Relaxed structures from a DFT study of these cases:
- an O vacancy with added F near the interface of amorphous HfO2 on amorphous InGaZnO4
- an O vacancy near the interface of amorphous HfO2 on amorphous InGaZnO4

They can include metastable forms and reference structures, such as a clean host or a free molecule. Learned potentials proposed many of the starting structures, and made any amorphous part.

A periodic cell (FGa20Hf40In20O159Zn20, charge +3), relaxed in r2SCAN:
260
Lattice="11 0 0 0 11 0 0 0 26.3517" pbc="T T T"
O 7.856 1.014 0.103
O 6.067 8.398 0.118
In 1.727 9.311 0.234
O 4.404 5.721 0.441
O 5.184 0.102 0.463
Ga 0.89 4.355 0.718
O 3.446 8.266 0.67
In 9.528 2.193 0.893
O 10.384 5.606 0.892
Zn 5.218 2.053 0.99
O 0.208 7.975 1.122
Zn 6.991 7.524 1.613
O 7.603 9.789 1.571
O 7.184 5.43 1.708
In 4.831 9.575 1.814
In 9.717 9.588 1.849
In 1.885 1.06 1.906
O 0.766 10.306 1.852
Zn 7.25 0.617 2.034
O 0.771 2.869 1.995
O 1.866 5.391 1.977
O 3.667 2.167 2.193
Ga 9.01 5.518 2.241
In 3.657 6.611 2.246
O 6.662 2.433 2.321
O 8.786 7.473 2.283
Ga 0.667 6.786 2.472
O 9.238 0.848 2.632
O 9.231 3.668 2.649
O 5.376 7.773 2.792
O 3.223 10.465 2.846
Zn 2.945 3.783 2.896
Zn 6.222 4.209 2.953
O 1.997 7.848 3.127
O 5.883 10.92 3.365
O 4.518 4.871 3.459
O 10.457 5.954 3.632
Ga 1.631 9.634 3.578
Zn 4.233 0.96 3.713
In 0.109 3.863 3.8
Zn 8.193 2.46 3.889
O 10.324 9.304 3.913
O 1.224 0.638 4.091
O 7.666 6.013 4.526
In 9.128 7.624 4.524
In 10.196 0.378 4.592
O 1.997 4.022 4.587
In 5.796 7.221 4.775
Ga 6.847 10.41 4.832
O 3.681 6.826 4.924
O 6.764 3.301 4.998
O 7.301 8.685 4.972
O 8.174 0.707 5.23
O 10.177 2.657 5.195
O 3.739 1.754 5.386
O 2.071 9.451 5.433
In 3.656 4.814 5.554
Ga 7.266 4.835 5.884
In 2.022 0.642 6.086
Zn 5.426 2.181 6.059
Ga 2.996 8.014 6.104
O 5.971 0.099 6.32
O 5.637 5.613 6.317
O 9.912 7.538 6.48
O 10.961 10.745 6.487
O 4.759 8.472 6.7
Zn 0.397 8.805 6.768
Ga 10.618 3.078 6.945
Ga 7.73 0.987 7.088
O 8.337 4.899 7.385
O 1.828 7.445 7.39
O 0.062 4.785 7.451
Ga 4.864 10.148 7.456
O 0.985 1.938 7.604
O 3.28 4.5 7.579
Ga 9.751 6.121 7.589
O 6.446 2.254 7.703
Zn 5.537 6.964 7.73
O 3.135 10.739 7.706
O 9.178 2.18 7.768
Zn 1.743 5.622 8.077
O 8.446 10.62 8.098
In 10.406 0.405 8.416
O 7.197 7.26 8.669
O 0.578 9.545 8.838
In 7.784 3.48 8.911
O 5.723 10.414 9.047
Zn 2.01 2.281 9.164
In 7.543 9.18 9.233
Ga 2.365 10 9.246
Ga 4.192 4.529 9.258
O 4.509 6.439 9.27
O 10.221 6.705 9.342
Zn 5.478 1.403 9.424
O 3.924 2.671 9.555
O 6.094 4.468 10.001
O 3.623 8.898 9.995
O 2.397 5.402 10.108
Ga 10.882 8.356 10.08
O 2.151 0.464 10.292
O 7.147 1.96 10.275
O 10.129 0.921 10.399
In 6.324 6.58 10.536
Ga 3.147 7.137 10.54
O 8.998 3.929 10.608
O 9.246 9.09 10.629
Ga 9.635 5.653 10.758
O 1.34 2.764 10.949
Ga 4.924 9.838 11.043
O 1.379 7.904 11.075
O 6.48 8.752 11.071
O 5.051 0.668 11.292
In 8.35 0.67 11.29
Zn 0.668 0.581 11.569
In 3.374 1.84 11.581
Ga 1.712 4.421 11.63
O 8.177 6.388 11.597
Zn 6.782 3.342 11.695
O 10.997 5.202 11.901
O 4.553 6.76 11.902
O 3.491 3.918 12.149
In 9.917 3.225 12.448
In 8.627 8.32 12.499
O 0.201 9.902 12.532
O 4.285 9.475 12.773
O 7.938 2.049 12.878
Ga 4.48 5.215 12.884
F 7.785 10.426 12.908
Ga 1.049 8.303 12.955
O 6.205 4.503 13.147
O 10.792 1.527 13.17
O 2.623 0.999 13.33
O 2.004 6.674 13.444
O 10.389 7.453 13.366
Zn 5.52 8.233 13.432
O 1.155 3.897 13.592
Zn 7.752 5.772 13.736
O 7.238 7.638 13.82
O 9.375 4.573 13.989
Zn 10.412 10.704 14.014
Hf 0.224 5.7 14.141
Zn 3.283 10.31 14.156
Hf 1.422 2.119 14.478
Hf 7.334 1.084 14.667
O 4.258 5.522 14.71
O 1.845 8.864 14.704
O 5.594 2.285 15.081
O 8.934 10.949 15.218
Hf 2.982 7.134 15.255
O 4.722 8.211 15.27
Hf 5.654 4.265 15.43
O 0.653 0.31 15.52
O 7.333 5.23 15.691
O 6.064 10.851 15.728
O 8.332 2.387 15.779
O 1.643 5.657 15.828
O 2.846 2.61 15.863
O 0.023 2.774 15.911
O 10.191 6.017 15.912
O 3.329 10.716 16.065
Hf 9.185 4.281 16.214
Hf 4.479 1.26 16.54
Hf 9.945 1.148 16.551
Hf 1.301 9.731 16.727
Hf 5.828 9.042 16.755
O 7.503 8.058 16.93
O 2.395 7.866 17.12
O 10.797 8.259 17.138
O 5.367 4.292 17.354
Hf 1.756 3.356 17.503
Hf 0.598 6.415 17.451
O 10.881 4.337 17.645
O 10.456 10.61 17.791
O 5.066 7.41 17.881
O 5.828 1.466 18.039
O 8.303 4.633 17.977
Hf 9.033 8.754 18.147
Hf 6.752 6.116 18.152
O 9.334 1.992 18.29
O 3.46 2.272 18.272
O 2.234 10.267 18.36
O 5.099 9.917 18.515
O 7.958 10.418 18.548
O 2.11 5.144 18.558
O 1.018 1.996 18.691
Hf 3.532 8.5 19.009
Hf 5.208 3.219 19.158
O 8.112 7.189 19.206
Hf 9.83 3.789 19.314
O 10.583 6.116 19.323
Hf 9.662 0.431 19.637
Hf 2.542 0.842 19.697
O 5.84 5.3 19.708
O 1.658 7.768 19.68
Hf 6.306 0.244 19.75
O 9.976 8.942 19.976
O 6.83 2.492 20.163
O 4.548 1.265 20.378
Hf 1.386 5.762 20.382
O 0.501 0.171 20.615
O 8.632 4.781 20.559
O 2.984 9.918 20.618
O 0.423 4.031 20.732
O 4.267 7.598 20.654
O 9.667 2.212 20.769
O 4.15 3.829 20.783
O 8.104 0.164 20.921
Hf 9.261 6.695 20.917
Hf 0.795 9.121 21.038
O 2.261 1.991 21.399
O 5.974 9.92 21.445
Hf 4.678 5.715 21.58
Hf 7.538 3.518 21.731
O 0.164 7.029 21.753
Hf 0.367 2.235 21.877
O 7.892 7.823 21.862
O 2.554 5.936 21.992
Hf 4.174 9.212 22.248
Hf 4.115 2.328 22.311
O 6.515 5.185 22.299
Hf 7.905 9.777 22.395
O 2.075 8.685 22.611
O 10.05 9.557 22.583
O 4.027 0.218 22.833
O 6.156 2.408 22.886
O 8.967 5.66 22.876
O 5.09 7.365 23.097
O 4.152 4.283 23.199
O 8.693 2.905 23.28
O 0.599 0.811 23.462
O 0.392 3.394 23.525
Hf 1.524 6.958 23.454
Hf 7.252 6.719 23.552
O 8.494 0.116 24.041
O 7.25 8.754 24.118
O 3.261 2.119 24.292
Hf 9.691 4.414 24.362
Hf 10.395 10.421 24.383
O 3.96 9.26 24.508
O 6.104 0.303 24.574
Hf 7.284 1.999 24.581
O 0.086 6.024 24.61
O 2.952 6.329 24.715
Hf 4.103 0.238 24.865
O 5.871 5.819 24.891
O 0.591 8.634 24.892
Hf 1.192 2.067 25.007
Hf 4 4.34 25.158
O 8.464 6.323 25.28
Hf 4.568 7.421 25.314
O 5.579 3.068 25.72
O 8.248 3.571 25.66
Hf 7.26 10.011 25.77
O 10.769 0.824 25.932
O 10.755 3.359 25.931
Hf 10.14 7.268 25.88
O 9.281 9.255 25.941
O 2.272 3.685 26.012
O 2.369 0.383 26.108
Zn 6.87 4.842 26.252

A periodic cell (FGa20Hf40In20O159Zn20, net moment 1 μB), relaxed in r2SCAN:
260
Lattice="11 0 0 0 11 0 0 0 26.3517" pbc="T T T"
O 7.883 1.052 0.056
O 6.053 8.4 0.106
In 1.724 9.317 0.237
O 4.368 5.714 0.443
O 5.181 0.092 0.466
Ga 0.864 4.343 0.718
O 3.437 8.271 0.674
In 9.544 2.158 0.901
O 10.371 5.599 0.882
Zn 5.233 2.031 1.004
O 0.21 7.966 1.119
O 7.621 9.787 1.533
Zn 6.975 7.503 1.598
O 7.178 5.43 1.693
In 4.84 9.574 1.823
O 0.742 10.3 1.845
In 1.879 1.047 1.91
In 9.692 9.576 1.859
O 0.739 2.843 1.98
O 1.837 5.368 1.989
Zn 7.269 0.609 2.065
O 3.653 2.159 2.197
Ga 8.991 5.518 2.235
In 3.635 6.606 2.219
O 8.788 7.467 2.294
O 6.627 2.433 2.354
Ga 0.649 6.776 2.473
O 9.265 0.849 2.636
O 9.221 3.667 2.646
O 5.358 7.757 2.787
O 3.196 10.448 2.833
Zn 2.949 3.779 2.899
Zn 6.194 4.219 2.922
O 1.98 7.834 3.13
O 5.838 10.873 3.389
O 4.501 4.889 3.466
O 10.453 5.938 3.639
Ga 1.605 9.622 3.578
Zn 4.219 0.94 3.717
In 0.1 3.854 3.792
Zn 8.139 2.462 3.854
O 10.335 9.306 3.924
O 1.221 0.632 4.092
O 7.658 6.013 4.519
In 9.121 7.621 4.511
In 10.189 0.391 4.598
O 1.991 4.006 4.583
In 5.78 7.22 4.765
Ga 6.834 10.403 4.833
O 3.661 6.832 4.946
O 6.753 3.306 5.013
O 7.296 8.678 4.972
O 8.159 0.714 5.204
O 10.189 2.644 5.193
O 3.729 1.744 5.39
O 2.049 9.444 5.438
In 3.647 4.82 5.549
Ga 7.256 4.841 5.88
In 2.01 0.642 6.094
Zn 5.419 2.18 6.058
Ga 2.988 8.022 6.128
O 5.967 0.11 6.314
O 5.639 5.638 6.324
O 9.928 7.538 6.458
O 10.959 10.774 6.506
O 4.754 8.493 6.684
Zn 0.381 8.832 6.769
Ga 10.623 3.068 6.94
Ga 7.737 0.997 7.071
O 0.082 4.785 7.381
O 8.334 4.929 7.377
O 1.818 7.458 7.415
Ga 4.874 10.159 7.459
O 0.986 1.944 7.617
O 3.272 4.495 7.564
Ga 9.775 6.114 7.559
O 6.461 2.266 7.683
Zn 5.582 7.015 7.725
O 3.134 10.737 7.702
O 9.177 2.192 7.765
O 8.468 10.594 8.015
Zn 1.74 5.624 8.08
In 10.38 0.423 8.466
O 7.206 7.354 8.691
O 0.584 9.555 8.848
In 7.769 3.512 8.903
O 5.725 10.436 9.037
Zn 2.019 2.301 9.161
Ga 4.197 4.553 9.239
O 4.486 6.479 9.216
Ga 2.376 10.009 9.25
O 10.296 6.648 9.306
In 7.568 9.272 9.327
Zn 5.463 1.403 9.415
O 3.92 2.684 9.543
O 6.072 4.534 9.955
O 3.636 8.923 10.013
O 2.41 5.383 10.09
Ga 10.938 8.294 10.052
O 2.133 0.47 10.292
O 7.079 2.086 10.288
O 10.021 0.968 10.446
O 9.087 3.937 10.514
In 6.325 6.608 10.521
Ga 3.168 7.138 10.518
O 9.32 8.947 10.647
Ga 9.67 5.654 10.751
O 1.331 2.754 10.95
O 1.419 7.874 11.069
O 6.465 8.732 11.129
Ga 4.908 9.833 11.126
In 8.119 0.567 11.241
O 5.058 0.661 11.312
Zn 0.602 0.595 11.524
In 3.375 1.819 11.571
Ga 1.726 4.407 11.623
O 8.189 6.348 11.595
Zn 6.679 3.312 11.713
O 0.025 5.199 11.903
O 4.546 6.726 11.859
O 3.518 3.902 12.117
In 9.848 3.131 12.35
In 8.629 8.306 12.512
O 0.293 9.923 12.543
O 4.235 9.392 12.81
O 7.942 2.006 12.862
Ga 4.462 5.221 12.876
Ga 1.085 8.301 12.95
O 6.182 4.48 13.136
O 10.852 1.56 13.196
F 7.526 10.413 13.162
O 2.698 1.021 13.369
O 2.031 6.684 13.449
O 10.422 7.455 13.359
Zn 5.567 8.259 13.493
O 1.262 3.929 13.592
Zn 7.78 5.712 13.667
O 7.265 7.579 13.825
O 9.418 4.519 13.941
Zn 10.461 10.722 13.999
Hf 0.242 5.679 14.107
Zn 3.301 10.314 14.177
Hf 1.47 2.151 14.46
Hf 7.361 1.018 14.659
O 4.27 5.524 14.704
O 1.851 8.856 14.738
O 5.631 2.265 15.091
O 9 10.93 15.225
Hf 2.994 7.14 15.266
O 4.735 8.205 15.328
Hf 5.653 4.244 15.421
O 0.701 0.314 15.528
O 7.354 5.167 15.616
O 8.4 2.358 15.748
O 1.659 5.654 15.828
O 6.09 10.842 15.78
O 2.896 2.626 15.876
O 0.096 2.782 15.924
O 10.201 5.994 15.878
O 3.357 10.712 16.088
Hf 9.185 4.264 16.18
Hf 9.996 1.154 16.539
Hf 4.509 1.256 16.558
Hf 1.31 9.724 16.73
Hf 5.835 9.039 16.799
O 7.506 8.03 16.935
O 2.399 7.855 17.14
O 10.794 8.247 17.126
O 5.395 4.306 17.355
Hf 0.589 6.401 17.43
Hf 1.762 3.349 17.496
O 10.878 4.336 17.647
O 10.463 10.599 17.779
O 8.301 4.634 17.942
O 5.081 7.413 17.935
O 5.852 1.484 18.054
Hf 9.035 8.743 18.143
Hf 6.736 6.116 18.18
O 9.334 1.974 18.276
O 3.468 2.279 18.286
O 2.232 10.266 18.369
O 5.087 9.934 18.539
O 7.946 10.395 18.536
O 2.103 5.145 18.556
O 1.022 1.981 18.672
Hf 3.534 8.504 19.03
Hf 5.216 3.221 19.171
O 8.11 7.193 19.222
Hf 9.814 3.769 19.293
O 10.578 6.143 19.311
Hf 9.673 0.411 19.628
Hf 2.554 0.844 19.702
O 5.831 5.302 19.723
O 1.659 7.779 19.701
Hf 6.307 0.253 19.755
O 9.982 8.986 19.959
O 6.841 2.514 20.179
O 4.559 1.275 20.388
Hf 1.372 5.773 20.373
O 8.617 4.771 20.522
O 0.514 0.177 20.613
O 2.992 9.931 20.628
O 9.687 2.195 20.745
O 0.403 4.041 20.718
O 4.257 7.6 20.671
O 4.155 3.831 20.798
O 8.11 0.16 20.906
Hf 9.252 6.667 20.923
Hf 0.786 9.132 21.05
O 2.262 2.005 21.393
O 5.984 9.922 21.451
Hf 4.662 5.722 21.604
Hf 7.534 3.55 21.754
O 0.148 7.026 21.752
Hf 0.367 2.241 21.872
O 7.915 7.821 21.868
O 2.536 5.929 21.987
Hf 4.12 2.335 22.331
O 6.503 5.206 22.294
Hf 4.178 9.225 22.267
Hf 7.9 9.775 22.39
O 2.076 8.685 22.609
O 10.078 9.552 22.565
O 4.024 0.225 22.845
O 6.156 2.426 22.884
O 8.944 5.615 22.854
O 5.085 7.384 23.1
O 4.143 4.29 23.219
O 8.719 2.881 23.257
O 0.601 0.815 23.448
O 0.403 3.4 23.519
Hf 1.523 6.96 23.456
Hf 7.241 6.723 23.57
O 8.511 0.115 24.004
O 7.251 8.764 24.113
O 3.256 2.12 24.301
Hf 9.685 4.417 24.351
Hf 10.394 10.417 24.373
O 3.957 9.266 24.515
O 6.116 0.306 24.568
Hf 7.313 1.986 24.579
O 0.084 6.02 24.6
O 2.944 6.338 24.704
Hf 4.118 0.242 24.876
O 5.885 5.836 24.895
O 0.604 8.627 24.885
Hf 1.195 2.062 25
Hf 3.993 4.348 25.186
O 8.482 6.352 25.255
Hf 4.573 7.415 25.327
O 8.224 3.608 25.604
O 5.559 3.066 25.736
Hf 7.263 10.021 25.79
O 10.789 0.803 25.916
O 10.734 3.339 25.922
Hf 10.146 7.275 25.871
O 9.294 9.254 25.905
O 2.249 3.689 26.011
O 2.374 0.385 26.113
Zn 6.835 4.816 26.254

A periodic cell (FGa20Hf40In20O159Zn20, charge +1), relaxed in r2SCAN:
260
Lattice="11 0 0 0 11 0 0 0 26.3517" pbc="T T T"
O 7.9 1.041 0.039
O 6.072 8.406 0.08
In 1.726 9.337 0.226
O 4.377 5.727 0.44
O 5.189 0.098 0.47
Ga 0.879 4.351 0.721
O 3.441 8.287 0.673
In 9.542 2.17 0.894
O 10.391 5.618 0.884
Zn 5.233 2.038 0.995
O 0.212 7.987 1.113
O 7.638 9.784 1.521
Zn 6.991 7.517 1.582
O 7.192 5.443 1.677
In 4.842 9.582 1.823
O 0.748 10.316 1.847
In 1.893 1.057 1.92
In 9.703 9.578 1.855
Zn 7.266 0.604 2.048
O 0.762 2.856 1.99
O 1.849 5.379 1.991
O 3.669 2.166 2.206
Ga 9.003 5.527 2.23
In 3.64 6.617 2.214
O 6.64 2.438 2.337
O 8.796 7.472 2.303
Ga 0.652 6.785 2.462
O 9.254 0.876 2.649
O 9.235 3.679 2.642
O 5.371 7.763 2.773
O 3.205 10.456 2.842
Zn 2.953 3.79 2.892
Zn 6.191 4.224 2.868
O 1.984 7.839 3.131
O 5.857 10.876 3.393
O 4.519 4.893 3.458
O 10.466 5.948 3.641
Ga 1.612 9.627 3.577
Zn 4.237 0.946 3.72
Zn 8.143 2.461 3.829
In 0.108 3.862 3.795
O 10.344 9.311 3.924
O 1.229 0.634 4.1
O 7.676 5.998 4.521
In 9.134 7.619 4.511
In 10.196 0.398 4.59
O 2.002 4.009 4.587
In 5.803 7.192 4.74
Ga 6.847 10.391 4.837
O 3.686 6.829 4.942
O 6.785 3.266 5.033
O 7.301 8.663 4.988
O 8.179 0.683 5.236
O 10.205 2.652 5.204
O 3.742 1.736 5.401
O 2.066 9.443 5.441
In 3.664 4.81 5.541
Ga 7.274 4.815 5.873
In 2.025 0.636 6.093
Zn 5.435 2.173 6.06
Ga 3.006 8.017 6.118
O 5.979 0.099 6.323
O 5.648 5.603 6.308
O 9.925 7.537 6.473
O 10.966 10.752 6.492
O 4.76 8.483 6.709
Zn 0.405 8.811 6.753
Ga 10.63 3.071 6.949
Ga 7.732 0.988 7.083
O 0.073 4.782 7.442
O 8.342 4.904 7.383
O 1.832 7.442 7.401
Ga 4.875 10.156 7.461
O 0.992 1.933 7.625
O 3.285 4.476 7.564
Ga 9.761 6.116 7.576
O 6.454 2.251 7.709
Zn 5.564 6.969 7.704
O 3.141 10.738 7.721
O 9.188 2.18 7.776
Zn 1.757 5.613 8.06
O 8.455 10.623 8.099
In 10.411 0.403 8.422
O 7.202 7.267 8.675
O 0.603 9.551 8.842
In 7.779 3.482 8.903
O 5.74 10.419 9.038
Zn 2.012 2.284 9.184
Ga 4.202 4.533 9.237
O 4.496 6.45 9.219
In 7.533 9.194 9.234
O 10.235 6.689 9.331
Ga 2.389 10.006 9.269
Zn 5.465 1.378 9.444
O 3.921 2.679 9.582
O 6.092 4.486 9.982
O 2.408 5.381 10.089
Ga 10.896 8.342 10.056
O 3.636 8.915 10.057
O 2.149 0.471 10.31
O 7.131 1.986 10.282
O 10.117 0.898 10.413
In 6.306 6.597 10.534
Ga 3.155 7.127 10.518
O 9.027 3.919 10.592
O 9.264 9.063 10.607
Ga 9.645 5.646 10.75
O 1.309 2.764 10.963
O 1.383 7.887 11.061
O 6.502 8.755 11.076
Ga 4.929 9.808 11.165
O 5.045 0.645 11.331
In 8.327 0.699 11.296
Zn 0.662 0.564 11.582
In 3.381 1.834 11.601
Ga 1.722 4.421 11.615
O 8.177 6.368 11.586
Zn 6.759 3.349 11.692
O 4.532 6.72 11.835
O 0.02 5.212 11.893
O 3.467 3.907 12.196
In 9.957 3.225 12.428
In 8.637 8.306 12.467
O 0.206 9.884 12.541
O 7.904 2.051 12.889
Ga 4.463 5.237 12.88
Ga 1.063 8.281 12.946
O 4.318 9.405 12.88
F 7.759 10.418 12.878
O 6.182 4.503 13.133
O 10.761 1.502 13.173
O 2.591 0.989 13.335
O 2.032 6.668 13.435
O 10.402 7.44 13.361
O 1.123 3.866 13.61
Zn 7.76 5.749 13.71
Zn 5.615 8.34 13.703
O 7.308 7.629 13.837
O 9.393 4.564 13.967
Zn 10.363 10.678 14
Hf 0.253 5.697 14.141
Zn 3.288 10.323 14.182
Hf 1.39 2.091 14.503
Hf 7.267 1.082 14.652
O 4.288 5.568 14.707
O 1.851 8.855 14.705
O 5.532 2.281 15.099
O 8.859 10.929 15.181
Hf 3.025 7.184 15.272
Hf 5.638 4.262 15.434
O 0.573 0.29 15.522
O 4.757 8.247 15.467
O 7.347 5.161 15.636
O 5.996 10.842 15.723
O 8.274 2.368 15.773
O 1.669 5.693 15.817
O 2.8 2.605 15.89
O 10.956 2.755 15.907
O 10.208 5.984 15.908
O 3.199 10.768 16.075
Hf 9.188 4.262 16.19
Hf 9.859 1.133 16.521
Hf 4.462 1.219 16.578
Hf 1.288 9.723 16.715
O 7.541 7.816 16.909
Hf 5.989 9.096 16.963
O 2.41 7.867 17.141
O 10.795 8.235 17.111
O 5.373 4.354 17.362
Hf 0.609 6.402 17.444
Hf 1.742 3.317 17.543
O 10.887 4.316 17.662
O 10.292 10.572 17.745
O 5.865 1.53 18.021
O 8.311 4.608 17.959
O 5.165 7.513 18.047
Hf 9.002 8.675 18.121
Hf 6.773 6.11 18.162
O 9.288 1.932 18.293
O 3.451 2.265 18.295
O 7.532 10.086 18.261
O 2.096 10.259 18.399
O 4.886 10.08 18.473
O 2.116 5.124 18.56
O 0.973 1.94 18.704
Hf 3.527 8.52 19.028
Hf 5.223 3.245 19.175
Hf 9.813 3.719 19.298
O 10.589 6.155 19.314
O 8.136 7.164 19.259
Hf 9.848 0.392 19.642
Hf 6.291 0.268 19.683
Hf 2.58 0.82 19.723
O 5.844 5.297 19.73
O 1.668 7.76 19.692
O 10.006 9.095 19.894
O 6.842 2.513 20.182
O 4.573 1.281 20.383
Hf 1.383 5.763 20.374
O 8.642 4.73 20.536
O 3.009 9.925 20.62
O 8.149 0.054 20.672
O 0.596 0.179 20.672
O 0.401 4.044 20.718
O 4.258 7.616 20.682
O 9.738 2.15 20.762
O 4.158 3.841 20.799
Hf 9.263 6.617 20.947
Hf 0.808 9.11 21.046
O 2.287 2.025 21.381
O 6.003 9.954 21.424
Hf 4.671 5.736 21.593
O 0.156 7.043 21.745
Hf 7.505 3.567 21.762
Hf 0.403 2.259 21.893
O 7.946 7.829 21.853
O 2.541 5.93 21.987
Hf 4.13 2.344 22.334
O 6.512 5.235 22.295
Hf 4.201 9.23 22.267
Hf 7.92 9.786 22.322
O 10.1 9.579 22.525
O 2.099 8.685 22.601
O 4.034 0.231 22.841
O 6.16 2.425 22.889
O 8.951 5.632 22.862
O 5.104 7.405 23.103
O 8.715 2.912 23.248
O 4.159 4.299 23.217
O 0.627 0.83 23.456
O 0.415 3.417 23.533
Hf 1.536 6.966 23.459
Hf 7.248 6.752 23.573
O 8.521 0.148 23.935
O 7.28 8.799 24.068
O 3.268 2.129 24.3
Hf 10.393 10.435 24.349
Hf 9.697 4.421 24.355
O 3.961 9.274 24.515
O 6.124 0.314 24.571
Hf 7.326 1.989 24.575
O 0.09 6.031 24.594
O 2.952 6.341 24.701
Hf 4.127 0.249 24.872
O 5.895 5.848 24.89
O 0.612 8.64 24.87
Hf 1.209 2.065 25.018
Hf 4.007 4.354 25.184
O 8.486 6.368 25.259
Hf 4.576 7.422 25.329
O 8.247 3.602 25.616
O 5.575 3.076 25.734
Hf 7.272 10.022 25.771
O 10.788 0.807 25.908
O 10.749 3.348 25.932
Hf 10.157 7.291 25.86
O 9.299 9.268 25.876
O 2.266 3.694 26.017
O 2.383 0.403 26.117
Zn 6.857 4.827 26.236
